Relaxed point defects in Mg2ZnBN3 (P63/mmc)

Each is one defect in a periodic cell, named by the atoms that it adds and removes. Nearby atoms may have rearranged, and its site needn't be the most stable one. Unless it was free, the lattice is the bulk crystal's, which may come from another functional.

Zn in place of one N atom (B18Mg36N53Zn19, charge +2, atomic moments summing to 0.5 μB), loosely relaxed in r2SCAN:
126
Lattice="10.3328 0 0 5.1664 8.9485 0 0 0 16.4794" pbc="T T T"
B 3.44 -0.001 0.001
B 6.867 5.995 0.004
B 13.777 5.989 0.014
N 8.484 3.077 1.231
N 3.433 0.005 1.346
N 6.874 0.001 1.338
N 10.313 0.037 1.313
N 5.134 2.997 1.341
N 1.763 3.053 1.265
N 6.853 6.02 1.348
N 10.323 5.989 1.332
N 13.773 6.008 1.358
Mg 10.28 2.099 1.569
Mg 3.432 1.979 1.949
Mg 6.844 1.974 1.928
Mg 8.592 5.047 1.939
Mg 5.154 4.988 1.985
Mg 12.042 5.025 1.96
Mg 6.873 8 1.987
Mg 10.323 7.964 1.994
Mg 13.766 7.995 1.988
Zn 8.249 3.194 3.995
N 3.491 1.949 4.107
N 6.852 1.947 4.089
Zn 10.354 2.01 4.113
Zn 5.173 2.999 4.115
Zn 2.128 3.215 4.105
N 5.159 4.968 4.117
N 8.623 5.026 4.096
N 12.046 5.027 4.122
Zn 3.462 5.965 4.119
Zn 6.871 5.954 4.117
Zn 10.331 5.996 4.117
N 6.932 7.934 4.137
N 13.738 7.945 4.142
N 10.332 7.958 4.117
Zn 8.63 8.927 4.118
Zn 12.029 8.926 4.118
Zn 5.171 8.557 4.248
Mg 6.912 1.959 6.246
Mg 5.174 4.948 6.249
Mg 8.637 4.936 6.247
Mg 10.336 7.936 6.239
Mg 3.473 1.949 6.269
Mg 12.039 4.964 6.277
Mg 6.943 7.901 6.293
Mg 13.736 7.916 6.302
Mg 10.384 1.879 6.663
N 8.623 2.949 6.924
N 5.191 2.953 6.876
N 3.438 5.924 6.893
N 6.914 5.909 6.888
N 10.329 5.948 6.889
N 8.626 8.926 6.902
N 12.045 8.935 6.896
N 1.788 2.976 6.956
N 5.179 8.783 7.002
B 5.181 2.969 8.22
B 3.449 5.941 8.237
B 6.9 5.935 8.232
B 10.329 5.96 8.233
B 8.622 8.94 8.246
B 12.046 8.947 8.24
B 1.789 2.999 8.3
B 8.591 2.984 8.269
B 5.174 8.825 8.344
N 3.444 0.003 9.577
N 6.89 0.003 9.571
N 1.733 2.986 9.627
N 5.168 2.982 9.554
N 8.61 2.985 9.598
N 3.452 5.966 9.569
N 6.889 5.967 9.564
N 10.334 5.969 9.565
N 5.17 8.942 9.667
Mg 1.737 0.992 10.305
Mg 5.167 0.996 10.268
Mg 8.598 0.994 10.293
Mg 3.463 3.983 10.281
Mg 6.881 3.979 10.267
Mg 10.332 3.986 10.28
Mg 5.169 6.93 10.302
Mg 8.61 6.958 10.267
Mg 12.057 6.958 10.265
N 6.879 3.978 12.341
N 10.33 3.982 12.344
N 1.726 0.988 12.368
N 5.163 0.994 12.357
N 8.601 0.988 12.357
Zn 1.723 2.984 12.356
Zn 5.166 2.98 12.357
Zn 8.608 2.984 12.361
N 3.449 3.978 12.354
Zn 6.889 5.966 12.356
Zn 10.332 5.97 12.355
Zn 13.775 5.966 12.355
N 5.164 6.95 12.375
N 8.606 6.956 12.357
N 12.054 6.956 12.356
Zn 5.166 8.946 12.351
Zn 8.614 8.945 12.359
Zn 12.05 8.946 12.357
Mg 1.729 0.988 14.432
Mg 5.166 0.997 14.447
Mg 8.604 0.983 14.421
Mg 3.461 3.993 14.428
Mg 6.865 3.995 14.415
Mg 10.336 3.993 14.408
Mg 5.164 6.955 14.449
Mg 8.609 6.961 14.446
Mg 12.056 6.96 14.446
N 8.607 2.99 15.045
N 0 0 15.119
N 3.448 0.001 15.149
N 6.89 0.002 15.142
N 1.729 2.992 15.074
N 5.168 2.99 15.144
N 10.335 5.964 15.137
N 6.889 5.967 15.151
N 13.778 5.968 15.16
B 1.777 3.039 16.401
B 8.513 3.052 16.369
B 15.491 8.937 16.448
B 5.15 2.999 16.476
B 10.331 5.978 16.468
B 12.049 8.944 16.473

Zn in place of one N atom (B18Mg36N53Zn19, charge -2, atomic moments summing to 0.7 μB), relaxed in r2SCAN:
126
Lattice="10.3328 0 0 5.1664 8.9485 0 0 0 16.4794" pbc="T T T"
B 5.165 2.991 -0.001
N 1.814 3.043 1.14
N 8.502 3.033 1.137
N 5.148 8.849 1.136
N 6.875 0.003 1.33
N 5.159 2.982 1.332
N 6.874 5.969 1.319
N 10.319 5.975 1.32
N 13.764 5.977 1.33
N 8.604 8.946 1.322
Mg 10.325 1.996 1.716
Mg 3.41 1.986 2.007
Mg 6.915 1.999 2.012
Mg 8.612 4.945 2.02
Mg 5.157 4.979 2.012
Mg 12.027 4.957 2.008
Mg 6.853 7.986 2.02
Mg 10.322 7.956 2.033
Mg 13.792 7.991 2.014
Zn 6.884 0.007 4.115
N 3.573 1.973 4.115
N 6.854 1.989 4.115
Zn 10.464 2.104 4.109
Zn 5.211 3.017 4.116
Zn 8.487 3.089 4.113
Zn 2.071 3.197 4.117
N 5.156 4.984 4.115
N 8.569 5.059 4.115
N 12.102 5.111 4.115
Zn 3.482 6.021 4.115
Zn 6.863 5.971 4.115
Zn 10.313 5.961 4.115
N 6.922 7.906 4.114
N 10.333 7.963 4.114
N 13.755 7.954 4.115
Zn 5.181 8.846 4.113
Zn 8.591 8.941 4.115
Mg 3.412 1.986 6.224
Mg 6.918 1.999 6.217
Mg 8.613 4.945 6.21
Mg 5.158 4.98 6.218
Mg 12.029 4.959 6.223
Mg 6.855 7.987 6.208
Mg 10.324 7.957 6.195
Mg 13.795 7.994 6.216
Mg 10.33 1.998 6.514
N 6.877 0.004 6.9
N 5.162 2.982 6.897
N 6.876 5.97 6.91
N 10.321 5.977 6.91
N 13.766 5.98 6.9
N 8.606 8.946 6.908
N 1.82 3.047 7.094
N 8.506 3.034 7.093
N 5.151 8.851 7.094
B 3.444 0.002 8.241
B 6.882 0.006 8.234
B 5.167 2.991 8.23
B 6.878 5.971 8.243
B 10.326 5.978 8.244
B 13.776 5.978 8.233
B 1.797 3.034 8.417
B 8.531 3.026 8.417
B 5.157 8.875 8.418
N 3.446 0.008 9.582
N 6.886 0.008 9.575
N 5.166 2.993 9.573
N 6.889 5.976 9.585
N 10.332 5.976 9.584
N 13.777 5.975 9.575
N 10.334 0.007 9.753
N 8.609 2.994 9.752
N 12.059 2.994 9.752
Mg 1.736 0.994 10.309
Mg 5.165 1.006 10.254
Mg 8.593 0.993 10.308
Mg 3.467 3.999 10.284
Mg 6.865 3.998 10.284
Mg 10.332 4.001 10.31
Mg 5.165 6.943 10.285
Mg 8.607 6.966 10.258
Mg 12.056 6.966 10.255
Zn 3.447 0.003 12.356
Zn 6.881 0.003 12.355
Zn 10.33 0.002 12.357
N 1.736 0.989 12.356
N 5.162 0.998 12.355
N 8.588 0.989 12.356
Zn 5.164 2.985 12.354
Zn 8.603 2.991 12.357
Zn 12.058 2.991 12.356
N 3.459 3.992 12.355
N 6.866 3.991 12.354
N 10.33 3.999 12.357
Zn 6.89 5.974 12.354
Zn 10.33 5.975 12.355
Zn 13.77 5.974 12.354
N 5.161 6.945 12.354
N 8.609 6.965 12.355
N 12.049 6.966 12.355
Mg 1.737 0.994 14.403
Mg 8.592 0.993 14.404
Mg 3.466 3.999 14.425
Mg 6.865 3.998 14.424
Mg 10.332 4.002 14.403
Mg 5.165 6.943 14.423
Mg 5.165 1.006 14.455
Mg 8.606 6.966 14.452
Mg 12.056 6.967 14.455
N 10.334 0.007 14.957
N 8.609 2.995 14.958
N 12.059 2.995 14.96
N 3.446 0.008 15.128
N 6.886 0.008 15.135
N 5.167 2.993 15.136
N 6.888 5.976 15.123
N 10.332 5.977 15.126
N 13.778 5.976 15.134
B 1.795 3.032 16.295
B 8.529 3.025 16.293
B 5.155 8.873 16.292
B 3.443 0.002 16.468
B 6.881 0.006 16.476
B 6.876 5.97 16.466
B 10.326 5.978 16.466
B 13.775 5.977 16.476

B in place of one Mg atom (B19Mg35N54Zn18, charge +1), loosely relaxed in r2SCAN:
126
Lattice="10.3328 0 0 5.1664 8.9485 0 0 0 16.4794" pbc="T T T"
B 5.157 2.94 0.02
B 5.159 8.841 0.059
B 8.859 2.892 0.174
B 11.796 2.895 0.177
N 3.383 5.837 1.329
N 6.935 5.834 1.33
N 10.328 5.995 1.334
N 8.601 8.944 1.313
N 12.052 8.942 1.315
N 5.159 2.926 1.363
N 5.162 8.675 1.375
N 9.02 2.855 1.536
N 11.64 2.855 1.539
Mg 5.158 4.942 2.021
Mg 6.936 7.866 1.974
Mg 13.722 7.869 1.975
Mg 10.326 7.985 2.024
Mg 3.397 1.929 2.059
Mg 6.922 1.928 2.056
Mg 8.664 5.012 2.071
Mg 11.993 5.011 2.072
B 10.328 2.533 2.27
Zn 10.33 0.078 3.701
N 10.328 2.202 3.695
N 3.45 1.996 4.134
N 6.881 1.993 4.13
Zn 5.166 3.001 4.119
Zn 1.83 3.082 4.128
Zn 8.497 3.079 4.127
N 5.166 4.989 4.119
N 8.6 5.039 4.141
N 12.059 5.04 4.143
Zn 6.858 6.022 4.134
Zn 13.802 6.019 4.136
N 6.866 8.014 4.075
N 10.33 7.989 4.126
N 13.798 8.012 4.076
Zn 8.6 8.946 4.13
Zn 12.06 8.943 4.135
Zn 10.327 6.015 4.178
Mg 10.326 2.017 6.111
Mg 3.448 2.005 6.236
Mg 6.873 2.006 6.232
Mg 5.158 4.993 6.226
Mg 8.593 5.032 6.24
Mg 12.059 5.034 6.239
Mg 6.838 8.01 6.177
Mg 10.327 7.991 6.236
Mg 13.814 8.014 6.177
N 8.629 3.006 6.835
N 12.02 3.007 6.834
N 3.42 0.021 6.885
N 6.895 0.024 6.887
N 10.326 0.092 6.866
N 5.159 3.005 6.912
N 6.864 6.017 6.892
N 10.324 6.002 6.91
N 13.783 6.02 6.892
B 3.424 0.008 8.225
B 6.894 0.01 8.227
B 10.328 0.056 8.207
B 8.628 2.989 8.181
B 12.024 2.99 8.181
B 6.871 5.996 8.232
B 10.325 5.984 8.25
B 13.779 5.997 8.232
B 5.16 2.996 8.252
N 10.329 0.005 9.545
N 8.609 2.985 9.52
N 12.045 2.986 9.519
N 3.435 0.001 9.563
N 6.886 0.003 9.565
N 5.161 2.986 9.589
N 6.882 5.966 9.569
N 10.327 5.963 9.587
N 13.772 5.965 9.569
Mg 1.714 0.997 10.247
Mg 8.608 0.995 10.245
Mg 10.326 3.972 10.248
Mg 5.158 0.987 10.254
Mg 3.43 3.978 10.254
Mg 6.889 3.979 10.252
Mg 5.159 6.965 10.253
Mg 8.599 6.963 10.257
Mg 12.053 6.964 10.256
N 5.158 0.99 12.348
Zn 8.611 2.974 12.349
Zn 12.05 2.977 12.348
Zn 10.327 5.969 12.347
N 12.051 6.952 12.349
Zn 3.437 0.001 12.358
N 1.71 0.998 12.371
N 8.608 0.995 12.37
Zn 5.163 2.98 12.351
N 3.427 3.962 12.378
N 6.895 3.961 12.376
N 10.326 3.966 12.384
Zn 3.444 5.958 12.372
Zn 6.883 5.958 12.371
N 5.161 6.956 12.36
N 8.6 6.956 12.351
Zn 5.164 8.943 12.362
Zn 12.05 8.946 12.362
Mg 5.158 0.983 14.436
Mg 8.598 6.956 14.438
Mg 12.046 6.955 14.437
Mg 1.693 0.977 14.487
Mg 8.619 0.977 14.488
Mg 6.89 3.947 14.489
Mg 3.423 3.951 14.49
Mg 10.325 3.979 14.489
Mg 5.158 6.958 14.47
N 6.889 5.948 15.137
N 10.323 5.965 15.139
N 13.759 5.952 15.136
N 8.602 8.944 15.119
N 12.045 8.941 15.12
N 10.324 0 15.189
N 5.156 2.961 15.163
N 8.616 2.967 15.356
N 12.031 2.967 15.358
B 3.404 5.896 16.47
B 6.913 5.892 16.47
B 10.325 5.985 16.474
B 8.605 8.946 16.454
B 12.044 8.944 16.455

B in place of one Zn atom (B19Mg36N54Zn17, charge +1), loosely relaxed in r2SCAN:
126
Lattice="10.3328 0 0 5.1664 8.9485 0 0 0 16.4794" pbc="T T T"
B 8.623 2.976 0.035
B 12.042 2.976 0.035
B 6.888 5.981 0.035
B 10.334 5.967 0.001
B 13.779 5.981 0.036
B 8.597 8.941 0.035
B 12.068 8.943 0.036
N 10.329 0 1.219
N 5.164 2.982 1.334
N 10.333 5.967 1.342
N 8.628 2.969 1.38
N 12.034 2.969 1.38
N 6.884 5.989 1.379
N 13.78 5.989 1.38
N 8.586 8.939 1.38
N 12.075 8.941 1.38
Mg 10.332 1.901 1.994
Mg 3.449 1.992 2.012
Mg 6.881 1.995 2.012
Mg 5.167 4.964 2.011
Mg 8.614 4.975 2.015
Mg 12.054 4.974 2.018
Mg 6.81 7.999 1.992
Mg 10.332 7.955 2.018
Mg 13.851 7.998 1.992
Zn 3.383 0.03 4.119
Zn 6.94 0.036 4.12
N 10.344 1.545 4.119
N 3.447 1.998 4.117
N 6.894 2.006 4.117
Zn 1.709 2.919 4.119
Zn 8.627 2.928 4.119
Zn 5.166 2.984 4.118
N 5.176 4.97 4.117
N 8.604 4.972 4.117
N 12.068 4.971 4.118
Zn 3.499 6.004 4.119
Zn 6.844 6.006 4.119
Zn 10.335 5.969 4.117
N 10.334 7.967 4.117
N 6.527 8.189 4.119
N 14.133 8.172 4.119
B 5.158 8.934 4.109
Mg 10.331 1.903 6.242
Mg 3.449 1.992 6.223
Mg 6.881 1.994 6.223
Mg 5.166 4.964 6.223
Mg 8.614 4.975 6.22
Mg 12.053 4.974 6.217
Mg 6.813 7.997 6.243
Mg 10.332 7.955 6.216
Mg 13.848 7.997 6.243
N 5.163 2.982 6.902
N 8.627 2.969 6.858
N 12.034 2.969 6.857
N 6.883 5.987 6.858
N 10.332 5.967 6.894
N 13.78 5.988 6.858
N 8.586 8.939 6.858
N 12.074 8.941 6.858
N 10.329 0 7.011
B 5.166 2.983 8.243
B 8.622 2.976 8.202
B 12.043 2.976 8.202
B 6.888 5.979 8.202
B 10.334 5.967 8.235
B 13.779 5.98 8.202
B 8.597 8.942 8.202
B 12.068 8.943 8.202
B 0 0.001 8.344
N 3.447 0.001 9.538
N 6.891 0.002 9.538
N 1.725 2.984 9.538
N 8.613 2.984 9.538
N 3.448 5.967 9.538
N 6.89 5.967 9.538
N 5.169 2.984 9.578
N 10.335 5.967 9.571
N 0.002 0.002 9.675
Mg 1.74 1.004 10.272
Mg 5.167 0.988 10.253
Mg 8.596 1.004 10.273
Mg 3.44 3.98 10.253
Mg 6.894 3.98 10.253
Mg 10.333 3.974 10.253
Mg 5.168 6.942 10.273
Mg 8.609 6.961 10.252
Mg 12.059 6.961 10.252
N 1.732 0.998 12.358
N 5.164 0.988 12.359
N 8.595 0.998 12.358
Zn 5.166 2.982 12.358
Zn 8.611 2.984 12.358
Zn 12.054 2.983 12.358
N 3.438 3.976 12.359
N 6.89 3.976 12.359
N 10.331 3.973 12.359
Zn 6.89 5.964 12.358
Zn 10.333 5.964 12.358
Zn 13.774 5.963 12.358
N 5.164 6.942 12.358
N 8.607 6.958 12.358
N 12.054 6.958 12.359
Zn 5.165 8.947 12.356
Zn 8.612 8.946 12.359
Zn 12.052 8.946 12.359
Mg 1.74 1.004 14.444
Mg 8.594 1.004 14.443
Mg 5.167 6.941 14.443
Mg 5.167 0.988 14.465
Mg 3.44 3.98 14.465
Mg 6.894 3.98 14.465
Mg 10.333 3.974 14.465
Mg 8.609 6.961 14.465
Mg 12.059 6.962 14.465
N 0.002 0.001 15.034
N 5.168 2.983 15.137
N 10.335 5.967 15.144
N 3.446 0.001 15.178
N 6.891 0.001 15.179
N 1.724 2.984 15.179
N 8.613 2.983 15.179
N 3.447 5.967 15.179
N 6.89 5.967 15.178
B 10.332 0.001 16.366
B 5.166 2.983 16.473

Zn in place of one B atom (B37Mg76N114Zn39, charge -1), relaxed in r2SCAN:
266
Lattice="12.0549 8.9485 0 -1.7221 14.9141 0 3.4443 0 16.4794" pbc="T T T"
Zn 0 0 0
B 1.726 2.992 -0.001
B 0 5.963 -0.001
B 3.447 5.967 0
B 6.89 5.967 0.002
B 1.723 8.942 0
B 5.162 8.949 0.003
B 8.6 8.949 0.007
B 0.007 11.921 -0.001
B 6.891 11.932 0.003
B 10.326 11.941 0.002
B 8.61 14.92 0.001
B 3.442 17.895 -0.002
B 6.885 17.895 0
B 10.333 17.899 0.001
B 8.607 20.87 0.002
N 1.721 3 1.336
N -0.002 5.973 1.337
N 3.445 5.968 1.338
N 6.883 5.962 1.34
N 1.723 8.943 1.337
N 5.162 8.946 1.34
N 8.594 8.941 1.344
N 0.014 11.921 1.336
N 3.45 11.925 1.335
N 6.897 11.927 1.341
N 10.329 11.95 1.34
N 1.737 14.906 1.331
N 5.173 14.91 1.334
N 8.609 14.923 1.338
N 3.437 17.891 1.336
N 6.882 17.895 1.337
N 10.331 17.906 1.339
N 8.597 20.871 1.339
N 12.053 8.95 1.787
Mg 1.722 4.974 2.027
Mg 5.163 4.966 2.023
Mg -0.004 7.959 2.024
Mg 3.443 7.953 2.028
Mg 6.885 7.953 2.032
Mg 1.724 10.933 2.026
Mg 5.172 10.935 2.025
Mg 8.629 10.926 2.031
Mg 3.446 13.917 2.022
Mg 6.894 13.916 2.024
Mg 10.33 13.924 2.028
Mg 1.703 16.89 2.023
Mg 5.161 16.898 2.022
Mg 8.609 16.911 2.025
Mg 6.887 19.884 2.029
Mg 10.334 19.908 2.027
Mg 10.309 7.941 2.087
Mg 12.053 10.965 2.085
Mg 0.023 13.908 2.082
Zn 12.054 8.949 3.967
N 3.446 1.992 4.114
Zn 1.719 2.989 4.136
N 1.725 4.983 4.121
N 5.169 4.97 4.118
Zn 3.446 5.965 4.119
Zn 6.89 5.966 4.121
N -0.004 7.953 4.12
N 3.443 7.952 4.122
N 6.879 7.953 4.127
Zn 1.718 8.941 4.121
Zn 5.161 8.947 4.123
Zn 8.609 8.946 4.142
N 1.729 10.923 4.12
N 5.168 10.935 4.119
N 8.61 10.937 4.128
Zn 0.009 11.932 4.136
Zn 3.443 11.927 4.117
Zn 6.891 11.928 4.117
Zn 10.333 11.938 4.141
N 3.457 13.915 4.111
N 6.893 13.917 4.118
N 10.327 13.931 4.124
Zn 1.726 14.91 4.143
Zn 5.171 14.911 4.114
Zn 8.608 14.92 4.119
Zn 12.052 14.914 4.118
N 5.167 16.899 4.115
N 8.61 16.906 4.12
Zn 3.442 17.894 4.111
Zn 6.885 17.896 4.117
Zn 10.331 17.903 4.115
N 6.885 19.878 4.124
N 10.336 19.884 4.124
Zn 8.61 20.88 4.139
N 10.301 7.934 4.18
N 12.054 10.976 4.177
N 0.033 13.899 4.17
Mg 3.443 1.993 6.204
Mg 1.72 4.97 6.214
Mg 5.168 4.971 6.21
Mg 3.444 7.953 6.214
Mg 6.892 7.953 6.219
Mg 10.351 7.964 6.23
Mg 1.721 10.939 6.212
Mg 5.168 10.936 6.212
Mg 8.614 10.936 6.221
Mg 12.056 10.915 6.227
Mg -0.024 13.929 6.218
Mg 3.447 13.915 6.2
Mg 6.892 13.917 6.21
Mg 10.335 13.918 6.217
Mg 5.164 16.901 6.207
Mg 8.61 16.904 6.213
Mg 12.052 16.903 6.213
Mg 6.891 19.888 6.217
Mg 10.334 19.887 6.218
N 1.729 2.986 6.902
N 5.168 2.983 6.89
N 3.445 5.966 6.901
N 6.888 5.964 6.905
N 1.721 8.947 6.9
N 5.165 8.948 6.903
N 8.606 8.952 6.918
N 3.446 11.929 6.891
N 6.887 11.932 6.903
N 10.328 11.934 6.915
N 1.729 14.917 6.859
N 5.169 14.913 6.888
N 8.611 14.916 6.902
N 12.055 14.916 6.905
N 6.886 17.895 6.9
N 10.332 17.894 6.904
N 8.613 20.872 6.916
N 12.055 20.874 6.904
N 12.055 8.948 6.951
B 1.727 2.988 8.239
B 5.166 2.988 8.227
B 3.446 5.966 8.239
B 6.89 5.966 8.243
B 1.721 8.947 8.238
B 5.166 8.948 8.241
B 3.448 11.929 8.229
B 6.889 11.931 8.24
B 1.726 14.917 8.196
B 5.17 14.911 8.226
B 8.611 14.915 8.239
B 12.056 14.915 8.242
B 6.887 17.896 8.237
B 10.331 17.896 8.241
B 12.05 20.874 8.241
B 12.051 8.945 8.284
B 8.607 8.951 8.254
B 10.329 11.933 8.251
B 8.611 20.875 8.252
N 1.722 14.914 9.529
N 1.722 2.989 9.575
N 5.165 2.99 9.564
N 3.445 5.968 9.576
N 6.891 5.967 9.58
N 1.722 8.946 9.575
N 5.167 8.947 9.578
N 8.608 8.95 9.592
N 12.048 8.945 9.621
N 3.449 11.928 9.565
N 6.89 11.931 9.577
N 10.331 11.933 9.589
N 5.171 14.911 9.562
N 8.612 14.915 9.577
N 12.056 14.915 9.58
N 6.889 17.898 9.575
N 10.332 17.896 9.579
N 8.609 20.879 9.59
N 12.048 20.877 9.578
Mg 3.426 15.899 10.25
Mg 3.443 3.975 10.262
Mg 6.886 3.974 10.263
Mg 1.725 6.959 10.267
Mg 5.167 6.958 10.267
Mg 8.613 6.962 10.273
Mg 3.442 9.944 10.263
Mg 6.885 9.945 10.27
Mg 10.33 9.947 10.28
Mg 13.801 9.934 10.262
Mg 1.721 12.948 10.253
Mg 5.163 12.927 10.258
Mg 8.609 12.927 10.269
Mg 12.056 12.923 10.268
Mg 6.885 15.909 10.261
Mg 10.334 15.909 10.265
Mg 8.609 18.891 10.27
Mg 12.057 18.892 10.266
Mg 10.334 21.869 10.276
Zn 5.167 2.982 12.341
Zn 12.051 8.952 12.337
N 13.744 9.963 12.31
Zn 3.444 11.924 12.339
Zn 13.768 11.93 12.344
N 1.723 12.886 12.303
Zn 5.168 14.917 12.338
N 3.476 15.928 12.3
Zn 12.058 20.873 12.344
N 3.441 3.978 12.356
N 6.892 3.985 12.356
Zn 3.446 5.959 12.365
Zn 6.892 5.966 12.362
Zn 10.335 5.968 12.369
N 5.167 6.957 12.36
N 8.61 6.963 12.365
Zn 1.726 8.948 12.361
Zn 5.169 8.942 12.361
Zn 8.606 8.951 12.366
N 3.45 9.932 12.356
N 6.884 9.945 12.362
N 10.32 9.947 12.369
Zn 6.886 11.935 12.363
Zn 10.334 11.935 12.363
N 5.167 12.925 12.351
N 8.609 12.927 12.361
N 12.048 12.939 12.36
Zn 8.616 14.915 12.357
Zn 12.059 14.921 12.359
N 6.898 15.909 12.353
N 10.334 15.91 12.358
N 13.781 15.909 12.36
Zn 6.887 17.896 12.359
Zn 10.331 17.897 12.361
N 8.608 18.892 12.362
N 12.052 18.879 12.359
N 10.331 21.87 12.366
Zn 1.723 14.913 12.513
Mg 13.754 9.954 14.398
Mg 1.724 12.897 14.395
Mg 5.148 12.936 14.449
Mg 3.468 15.921 14.393
Mg 6.892 15.909 14.448
Mg 3.443 3.954 14.452
Mg 6.89 3.978 14.451
Mg 5.168 6.952 14.455
Mg 8.616 6.964 14.458
Mg 12.075 6.972 14.457
Mg 3.447 9.938 14.452
Mg 6.883 9.946 14.456
Mg 10.331 9.945 14.458
Mg 8.605 12.927 14.455
Mg 12.053 12.929 14.454
Mg 10.334 15.909 14.452
Mg 13.781 15.903 14.455
Mg 8.614 18.896 14.456
Mg 12.056 18.888 14.453
N 1.724 14.913 14.693
N 5.18 2.991 15.14
N 3.446 5.956 15.141
N 6.895 5.967 15.142
N 10.34 5.971 15.144
N 5.168 8.939 15.142
N 8.604 8.952 15.145
N 12.04 8.956 15.149
N 3.448 11.912 15.14
N 6.88 11.935 15.139
N 10.327 11.937 15.145
N 13.763 11.941 15.144
N 5.183 14.921 15.136
N 8.615 14.916 15.139
N 12.054 14.919 15.143
N 6.894 17.9 15.14
N 10.332 17.894 15.142
N 13.779 17.889 15.143
N 12.056 20.862 15.144
B 6.886 11.931 16.477
B 5.177 14.913 16.473
B 8.615 14.913 16.477
